Relaxed surfaces of Ho5Ni4Ge6Li4 (P4/mbm)

Miller indices refer to the conventional cell with roughly a = 12.6 Å, c = 4.2 Å. A slab's termination, or an adsorbate's site, needn't be the most stable one. Unless it was free, the lattice is the bulk crystal's, which may come from another functional.

A (211) slab (48 Ge, 40 Ho, 32 Li and 32 Ni atoms), relaxed in r2SCAN with the first 71 atoms held:
152
Lattice="13.1759 0 0 -2.7426 14.8421 0 0 0 29.8238" pbc="T T F"
Ni 2.8 2.696 11.897
Ge 0.799 1.35 11.954
Ho 9.062 6.544 11.954
Ni 2.148 10.392 12.012
Ge 4.149 11.738 11.954
Ho 10.524 11.365 12.109
Ge 6.702 4.535 12.293
Li 7.806 9.183 12.414
Ho 0.326 4.24 12.569
Ge 8.519 13.383 12.666
Ge 4.931 2.636 12.8
Li 2.965 13.802 12.815
Li 0.532 12.206 12.858
Ho 3.737 5.656 13.039
Ni -1.242 6.755 12.983
Ni -2.454 14.206 13.028
Ho 11.011 1.568 13.283
Li 6.514 6.784 13.438
Ge 2.617 8.523 13.407
Ni 8.702 3.928 13.496
Ge 5.92 10.493 13.476
Ho 3.16 0.214 13.645
Ge 10.833 4.776 13.813
Ni 8.05 11.341 13.793
Ge 0.96 6.746 13.882
Li 10.239 8.486 13.851
Ho 5.742 13.701 14.006
Ho -0.16 9.613 14.25
Ni 6.031 1.063 14.261
Ni 4.819 8.514 14.307
Li 3.045 3.063 14.432
Li 0.611 1.467 14.475
Ge -1.354 12.633 14.489
Ge 8.234 1.886 14.623
Ho 3.251 11.029 14.72
Li 8.947 6.086 14.875
Ge 10.051 10.734 14.997
Ho 6.229 3.905 15.18
Ge -0.572 3.531 15.335
Ni 1.429 4.878 15.278
Ho 7.691 8.725 15.335
Ge 2.778 13.92 15.335
Ni 0.777 12.573 15.392
Ho 9.153 13.546 15.49
Ge 5.33 6.717 15.673
Li 6.434 11.364 15.795
Ge 9.89 0.722 16.046
Ho -1.045 6.422 15.95
Li 4.337 1.142 16.195
Ge 3.56 4.818 16.181
Li -0.839 14.387 16.238
Ni 12.093 1.545 16.409
Ho 2.366 7.837 16.42
Ni 10.562 8.937 16.363
Ho 9.639 3.75 16.664
Li 5.142 8.965 16.819
Ge 1.245 10.704 16.788
Ni 7.331 6.11 16.877
Ge 4.548 12.675 16.856
Ho 1.788 2.395 17.025
Ge 9.462 6.957 17.194
Li 8.868 10.667 17.232
Ni 6.679 13.522 17.174
Ge -0.411 8.928 17.262
Ho 7.113 1.04 17.387
Ni 4.66 3.245 17.642
Ho -1.532 11.794 17.631
Ni 3.448 10.695 17.687
Li 1.674 5.245 17.812
Li 12.416 3.648 17.855
Ge -2.725 14.814 17.87
Li 2.84 14 7.234
Li 0.335 12.072 7.389
Ho 10.87 3.842 8.37
Ge -0.855 6.442 8.497
Ho 6.199 14.615 8.64
Ge -0.649 14.086 8.696
Ni 4.038 0.426 8.77
Li 9.535 7.036 8.806
Ho -1.587 9.345 8.89
Li 1.966 9.694 8.933
Li 4.439 11.569 8.934
Ge 8.213 2.603 8.983
Ge 6.287 0.62 9.31
Ho 1.762 2.055 9.315
Ge 9.641 11.448 9.39
Ni 0.037 4.576 9.615
Li 7.757 5.01 9.623
Ni -1.158 11.993 9.553
Ni 10.189 1.598 10.01
Ho 5.03 3.582 10.021
Ge 3.835 6.461 10.079
Ho 1.87 12.74 10.082
Ho 9.715 14.268 10.089
Ge 7.323 8.112 10.206
Ge 12.251 2.535 10.439
Ni 9.319 9.239 10.371
Ge 2.268 4.64 10.451
Ni 4.691 13.673 10.709
Li 11.535 5.868 10.774
Ni 6.012 6.329 10.92
Ho 1.027 7.378 10.944
Ge 0.104 10.4 10.929
Ho 7.134 11.577 10.861
Li 4.479 0.801 11.084
Li -0.684 14.059 11.171
Li 9.917 3.691 11.295
Ge 6.831 14.58 11.347
Ho 4.622 8.835 11.405
Ge 11.342 8.515 11.608
Ho 7.54 1.694 11.817
Ge 6.932 3.989 17.941
Ho 1.825 13.243 18.065
Li 7.442 8.23 18.222
Ho 4.932 6.039 18.52
Ge 8.536 12.918 18.508
Ge 4.061 1.294 18.699
Ni 0.102 7.089 18.701
Ho 6.165 10.96 18.807
Ni -0.621 14.65 18.843
Ho 10.564 0.947 18.869
Ge 11.272 5.771 18.892
Ge 3.925 8.865 19.101
Ho 10.69 8.648 19.27
Li 4.575 13.333 19.389
Li 0.625 1.863 19.535
Li 2.942 3.591 19.489
Ho 1.084 9.955 19.601
Ge 8.616 2.972 19.654
Ge 2.187 7.063 19.701
Ni 10.844 3.655 19.794
Ho 8.377 5.841 19.823
Ni 9.274 11.135 19.828
Ni 7.82 0.879 19.929
Ni 5.92 8.154 20.269
Ge -0.025 12.8 20.341
Ge 7.954 9.283 20.44
Ni 2.266 12.716 20.544
Ge 5.769 0.122 20.565
Ho 5.752 3.118 20.552
Ge -1.661 10.994 20.57
Ho 10.434 13.808 20.577
Ho 0.34 4.884 20.682
Ni 3.628 5.632 20.945
Li 6.986 13.325 20.91
Li 4.077 10.616 21.102
Ge 12.007 2.133 21.185
Ho 3.072 0.792 21.345
Ge 5.916 5.969 21.262
Ni 1.01 2.511 21.794
Ge 2.976 3.686 21.955
Li 7.029 7.926 22.528
